Relaxed structures from a DFT study of SiF3CH3 adsorbed on Mo/Si-terminated tetragonal MoSi2(110)

They can include metastable forms and reference structures, such as a clean host or a free molecule. Learned potentials proposed many of the starting structures, and made any amorphous part.

A slab (CF3H3Mo28Si57), relaxed in rev-vdW-DF2 with the first 42 atoms held:
92
Lattice="12.0174 0 0 -6.0044 10.4182 0 0 0 25" pbc="T T F"
Si 10.746 0.245 6
Mo 8.155 0.744 6
Si 5.564 1.243 6
Si 3.021 1.733 6
Mo 0.43 2.232 6
Si 9.857 2.732 6
Si 7.314 3.222 6
Mo 4.723 3.721 6
Si 2.132 4.22 6
Si -0.411 4.71 6
Mo -3.002 5.209 6
Si 6.424 5.708 6
Si 3.881 6.198 6
Mo 1.29 6.697 6
Si -1.301 7.197 6
Si -3.844 7.686 6
Mo 5.583 8.186 6
Si 2.992 8.685 6
Si 0.449 9.175 6
Mo -2.142 9.674 6
Si -4.733 10.173 6
Mo 0 0 8.274
Si 9.426 0.499 8.274
Si 6.884 0.989 8.274
Mo 4.293 1.488 8.274
Si 1.702 1.988 8.274
Si -0.841 2.477 8.274
Mo 8.585 2.977 8.274
Si 5.994 3.476 8.274
Si 3.451 3.966 8.274
Mo 0.86 4.465 8.274
Si -1.731 4.964 8.274
Si 7.744 5.454 8.274
Mo 5.153 5.953 8.274
Si 2.562 6.452 8.274
Si 0.019 6.942 8.274
Mo -2.572 7.441 8.274
Si 6.854 7.941 8.274
Si 4.312 8.431 8.274
Mo 1.721 8.93 8.274
Si -0.871 9.429 8.274
Si -3.413 9.919 8.274
Mo 8.155 0.744 10.519
Mo 0.43 2.232 10.519
Mo 4.72 3.713 10.523
Mo -3.003 5.208 10.517
Mo 1.291 6.697 10.517
Mo 5.584 8.187 10.516
Mo -2.14 9.681 10.524
Si 10.745 0.244 10.57
Si 5.564 1.243 10.575
Si 3.021 1.733 10.575
Si 9.858 2.732 10.57
Si 7.316 3.221 10.565
Si 2.13 4.22 10.568
Si -0.412 4.71 10.57
Si 6.425 5.71 10.568
Si 3.881 6.199 10.567
Si -1.301 7.196 10.568
Si -3.843 7.686 10.568
Si 2.992 8.684 10.569
Si 0.45 9.175 10.569
Si -4.734 10.172 10.568
Mo 4.293 1.49 12.748
Mo 8.586 2.979 12.72
Mo 0.86 4.466 12.722
Mo 5.153 5.953 12.717
Mo -2.572 7.443 12.719
Mo 1.72 8.927 12.722
Mo 6.013 10.415 12.722
Si 9.404 0.502 12.83
Si 6.92 0.986 12.826
Si 1.667 1.99 12.823
Si -0.817 2.475 12.831
Si 5.978 3.492 12.805
Si 3.473 3.981 12.816
Si -1.755 4.966 12.826
Si 7.769 5.454 12.832
Si 2.539 6.454 12.829
Si 0.043 6.941 12.827
Si 6.83 7.94 12.828
Si 4.335 8.427 12.825
Si -0.893 9.415 12.819
Si -3.396 9.904 12.819
F 4.29 1.432 15.29
H 6.141 3.99 15.801
F 3.166 3.497 16.313
Si 4.365 2.476 16.522
H 6.807 2.545 16.606
C 6 3.291 16.638
H 6.077 3.851 17.581
F 4.03 1.606 17.808

A slab (CF3H3Mo28Si57), relaxed in rev-vdW-DF2 with the first 42 atoms held:
92
Lattice="12.0174 0 0 -6.0044 10.4182 0 0 0 25" pbc="T T F"
Si 10.746 0.245 6
Mo 8.155 0.744 6
Si 5.564 1.243 6
Si 3.021 1.733 6
Mo 0.43 2.232 6
Si 9.857 2.732 6
Si 7.314 3.222 6
Mo 4.723 3.721 6
Si 2.132 4.22 6
Si -0.411 4.71 6
Mo -3.002 5.209 6
Si 6.424 5.708 6
Si 3.881 6.198 6
Mo 1.29 6.697 6
Si -1.301 7.197 6
Si -3.844 7.686 6
Mo 5.583 8.186 6
Si 2.992 8.685 6
Si 0.449 9.175 6
Mo -2.142 9.674 6
Si -4.733 10.173 6
Mo 0 0 8.274
Si 9.426 0.499 8.274
Si 6.884 0.989 8.274
Mo 4.293 1.488 8.274
Si 1.702 1.988 8.274
Si -0.841 2.477 8.274
Mo 8.585 2.977 8.274
Si 5.994 3.476 8.274
Si 3.451 3.966 8.274
Mo 0.86 4.465 8.274
Si -1.731 4.964 8.274
Si 7.744 5.454 8.274
Mo 5.153 5.953 8.274
Si 2.562 6.452 8.274
Si 0.019 6.942 8.274
Mo -2.572 7.441 8.274
Si 6.854 7.941 8.274
Si 4.312 8.431 8.274
Mo 1.721 8.93 8.274
Si -0.871 9.429 8.274
Si -3.413 9.919 8.274
Mo 8.153 0.737 10.524
Mo 0.429 2.231 10.516
Mo 4.723 3.721 10.517
Mo -3.002 5.21 10.517
Mo 1.292 6.705 10.523
Mo 5.583 8.186 10.519
Mo -2.142 9.674 10.519
Si 10.747 0.246 10.568
Si 5.563 1.244 10.569
Si 3.021 1.734 10.569
Si 9.856 2.732 10.568
Si 7.314 3.222 10.568
Si 2.132 4.219 10.567
Si -0.412 4.708 10.568
Si 6.425 5.708 10.57
Si 3.883 6.198 10.568
Si -1.303 7.197 10.566
Si -3.845 7.686 10.57
Si 2.992 8.685 10.574
Si 0.449 9.175 10.575
Si -4.732 10.174 10.57
Mo 0 0.003 12.722
Mo 4.293 1.492 12.722
Mo 8.585 2.975 12.719
Mo 0.86 4.465 12.717
Mo 5.153 5.952 12.722
Mo -2.573 7.439 12.72
Mo 1.72 8.928 12.748
Si 9.41 0.514 12.818
Si 6.906 1.003 12.819
Si 1.678 1.991 12.825
Si -0.817 2.478 12.828
Si 5.97 3.477 12.828
Si 3.474 3.965 12.829
Si -1.756 4.964 12.832
Si 7.768 5.452 12.826
Si 2.54 6.437 12.816
Si 0.036 6.926 12.805
Si 6.83 7.943 12.831
Si 4.346 8.429 12.823
Si -0.907 9.432 12.826
Si -3.391 9.916 12.83
F 1.734 8.989 15.288
H -0.265 6.543 15.797
F 2.732 6.869 16.329
Si 1.591 7.957 16.524
C -0.089 7.238 16.631
H -0.851 8.03 16.59
H -0.206 6.689 17.576
F 1.964 8.813 17.809

A slab (CF3H3Mo28Si57), relaxed in rev-vdW-DF2 with the first 42 atoms held:
92
Lattice="12.0174 0 0 -6.0044 10.4182 0 0 0 25" pbc="T T F"
Si 10.746 0.245 6
Mo 8.155 0.744 6
Si 5.564 1.243 6
Si 3.021 1.733 6
Mo 0.43 2.232 6
Si 9.857 2.732 6
Si 7.314 3.222 6
Mo 4.723 3.721 6
Si 2.132 4.22 6
Si -0.411 4.71 6
Mo -3.002 5.209 6
Si 6.424 5.708 6
Si 3.881 6.198 6
Mo 1.29 6.697 6
Si -1.301 7.197 6
Si -3.844 7.686 6
Mo 5.583 8.186 6
Si 2.992 8.685 6
Si 0.449 9.175 6
Mo -2.142 9.674 6
Si -4.733 10.173 6
Mo 0 0 8.274
Si 9.426 0.499 8.274
Si 6.884 0.989 8.274
Mo 4.293 1.488 8.274
Si 1.702 1.988 8.274
Si -0.841 2.477 8.274
Mo 8.585 2.977 8.274
Si 5.994 3.476 8.274
Si 3.451 3.966 8.274
Mo 0.86 4.465 8.274
Si -1.731 4.964 8.274
Si 7.744 5.454 8.274
Mo 5.153 5.953 8.274
Si 2.562 6.452 8.274
Si 0.019 6.942 8.274
Mo -2.572 7.441 8.274
Si 6.854 7.941 8.274
Si 4.312 8.431 8.274
Mo 1.721 8.93 8.274
Si -0.871 9.429 8.274
Si -3.413 9.919 8.274
Mo 8.155 0.744 10.519
Mo 0.43 2.232 10.519
Mo 4.72 3.713 10.523
Mo -3.003 5.208 10.517
Mo 1.29 6.697 10.517
Mo 5.584 8.187 10.516
Mo -2.14 9.681 10.524
Si 10.745 0.244 10.57
Si 5.564 1.243 10.575
Si 3.021 1.733 10.575
Si 9.858 2.732 10.57
Si 7.316 3.222 10.565
Si 2.13 4.22 10.568
Si -0.412 4.71 10.57
Si 6.425 5.71 10.567
Si 3.881 6.199 10.567
Si -1.301 7.196 10.568
Si -3.843 7.686 10.568
Si 2.992 8.684 10.569
Si 0.45 9.175 10.569
Si -4.734 10.173 10.568
Mo 4.293 1.49 12.748
Mo 8.586 2.979 12.721
Mo 0.86 4.466 12.722
Mo 5.153 5.953 12.717
Mo -2.572 7.443 12.719
Mo 1.72 8.927 12.722
Mo 6.013 10.415 12.722
Si 9.404 0.502 12.83
Si 6.92 0.986 12.826
Si 1.667 1.99 12.823
Si -0.817 2.475 12.831
Si 5.978 3.492 12.805
Si 3.473 3.982 12.816
Si -1.756 4.966 12.826
Si 7.769 5.454 12.832
Si 2.539 6.454 12.829
Si 0.043 6.941 12.827
Si 6.83 7.94 12.828
Si 4.335 8.427 12.825
Si -0.893 9.415 12.819
Si -3.396 9.904 12.819
F 4.297 1.437 15.292
H 6.023 4.079 15.804
F 3.071 3.453 16.295
Si 4.314 2.489 16.519
H 6.749 2.672 16.626
C 5.908 3.38 16.645
H 5.95 3.949 17.585
F 4.007 1.611 17.807

A slab (CF3H3Mo28Si57), relaxed in rev-vdW-DF2 with the first 42 atoms held:
92
Lattice="12.0174 0 0 -6.0044 10.4182 0 0 0 25" pbc="T T F"
Si 10.746 0.245 6
Mo 8.155 0.744 6
Si 5.564 1.243 6
Si 3.021 1.733 6
Mo 0.43 2.232 6
Si 9.857 2.732 6
Si 7.314 3.222 6
Mo 4.723 3.721 6
Si 2.132 4.22 6
Si -0.411 4.71 6
Mo -3.002 5.209 6
Si 6.424 5.708 6
Si 3.881 6.198 6
Mo 1.29 6.697 6
Si -1.301 7.197 6
Si -3.844 7.686 6
Mo 5.583 8.186 6
Si 2.992 8.685 6
Si 0.449 9.175 6
Mo -2.142 9.674 6
Si -4.733 10.173 6
Mo 0 0 8.274
Si 9.426 0.499 8.274
Si 6.884 0.989 8.274
Mo 4.293 1.488 8.274
Si 1.702 1.988 8.274
Si -0.841 2.477 8.274
Mo 8.585 2.977 8.274
Si 5.994 3.476 8.274
Si 3.451 3.966 8.274
Mo 0.86 4.465 8.274
Si -1.731 4.964 8.274
Si 7.744 5.454 8.274
Mo 5.153 5.953 8.274
Si 2.562 6.452 8.274
Si 0.019 6.942 8.274
Mo -2.572 7.441 8.274
Si 6.854 7.941 8.274
Si 4.312 8.431 8.274
Mo 1.721 8.93 8.274
Si -0.871 9.429 8.274
Si -3.413 9.919 8.274
Mo 8.155 0.744 10.519
Mo 0.43 2.232 10.519
Mo 4.72 3.713 10.523
Mo -3.003 5.208 10.517
Mo 1.291 6.697 10.517
Mo 5.583 8.187 10.516
Mo -2.14 9.681 10.524
Si 10.745 0.244 10.57
Si 5.564 1.243 10.575
Si 3.021 1.733 10.574
Si 9.858 2.732 10.57
Si 7.316 3.222 10.565
Si 2.13 4.22 10.568
Si -0.412 4.71 10.57
Si 6.425 5.71 10.568
Si 3.881 6.199 10.567
Si -1.301 7.196 10.568
Si -3.844 7.686 10.568
Si 2.992 8.684 10.569
Si 0.45 9.175 10.569
Si -4.734 10.172 10.568
Mo 4.293 1.49 12.748
Mo 8.586 2.979 12.72
Mo 0.86 4.466 12.722
Mo 5.153 5.953 12.717
Mo -2.572 7.443 12.719
Mo 1.721 8.927 12.722
Mo 6.013 10.415 12.722
Si 9.404 0.502 12.83
Si 6.92 0.986 12.825
Si 1.667 1.989 12.823
Si -0.817 2.475 12.831
Si 5.976 3.492 12.805
Si 3.473 3.981 12.816
Si -1.755 4.966 12.826
Si 7.769 5.454 12.832
Si 2.539 6.454 12.829
Si 0.043 6.941 12.828
Si 6.83 7.94 12.828
Si 4.335 8.427 12.825
Si -0.893 9.415 12.819
Si -3.397 9.904 12.818
F 4.271 1.432 15.288
H 6.46 3.72 15.772
F 3.454 3.614 16.358
H 6.945 2.186 16.541
Si 4.514 2.443 16.525
C 6.246 3.033 16.604
H 6.422 3.563 17.551
F 4.103 1.609 17.813

A slab (CF3H3Mo28Si57), relaxed in rev-vdW-DF2 with the first 42 atoms held:
92
Lattice="12.0174 0 0 -6.0044 10.4182 0 0 0 25" pbc="T T F"
Si 10.746 0.245 6
Mo 8.155 0.744 6
Si 5.564 1.243 6
Si 3.021 1.733 6
Mo 0.43 2.232 6
Si 9.857 2.732 6
Si 7.314 3.222 6
Mo 4.723 3.721 6
Si 2.132 4.22 6
Si -0.411 4.71 6
Mo -3.002 5.209 6
Si 6.424 5.708 6
Si 3.881 6.198 6
Mo 1.29 6.697 6
Si -1.301 7.197 6
Si -3.844 7.686 6
Mo 5.583 8.186 6
Si 2.992 8.685 6
Si 0.449 9.175 6
Mo -2.142 9.674 6
Si -4.733 10.173 6
Mo 0 0 8.274
Si 9.426 0.499 8.274
Si 6.884 0.989 8.274
Mo 4.293 1.488 8.274
Si 1.702 1.988 8.274
Si -0.841 2.477 8.274
Mo 8.585 2.977 8.274
Si 5.994 3.476 8.274
Si 3.451 3.966 8.274
Mo 0.86 4.465 8.274
Si -1.731 4.964 8.274
Si 7.744 5.454 8.274
Mo 5.153 5.953 8.274
Si 2.562 6.452 8.274
Si 0.019 6.942 8.274
Mo -2.572 7.441 8.274
Si 6.854 7.941 8.274
Si 4.312 8.431 8.274
Mo 1.721 8.93 8.274
Si -0.871 9.429 8.274
Si -3.413 9.919 8.274
Mo 8.155 0.743 10.517
Mo 0.43 2.232 10.517
Mo 4.723 3.722 10.516
Mo -3 5.216 10.524
Mo 1.29 6.697 10.519
Mo 5.583 8.185 10.519
Mo -2.144 9.666 10.523
Si 10.745 0.245 10.57
Si 5.565 1.245 10.567
Si 3.021 1.735 10.567
Si 9.856 2.731 10.568
Si 7.314 3.221 10.568
Si 2.132 4.22 10.569
Si -0.41 4.71 10.569
Si 6.423 5.708 10.568
Si 3.881 6.198 10.57
Si -1.3 7.196 10.575
Si -3.844 7.686 10.575
Si 2.993 8.685 10.57
Si 0.451 9.175 10.565
Si -4.735 10.174 10.568
Mo 0 0.002 12.721
Mo 4.293 1.488 12.717
Mo 8.585 2.978 12.719
Mo 0.86 4.462 12.722
Mo 5.153 5.95 12.722
Mo -2.572 7.444 12.748
Mo 1.721 8.932 12.721
Si 9.402 0.501 12.826
Si 6.909 0.989 12.832
Si 1.679 1.989 12.829
Si -0.817 2.476 12.827
Si 5.969 3.475 12.828
Si 3.475 3.962 12.825
Si -1.753 4.95 12.819
Si 7.761 5.439 12.819
Si 2.539 6.455 12.83
Si 0.055 6.939 12.826
Si 6.82 7.943 12.822
Si 4.336 8.428 12.831
Si -0.886 9.445 12.805
Si -3.391 9.935 12.816
F -2.569 7.391 15.293
H -0.871 10.045 15.804
F -3.821 9.397 16.285
Si -2.571 8.445 16.518
H -0.138 8.653 16.644
C -0.986 9.352 16.65
H -0.957 9.93 17.585
F -2.875 7.567 17.806
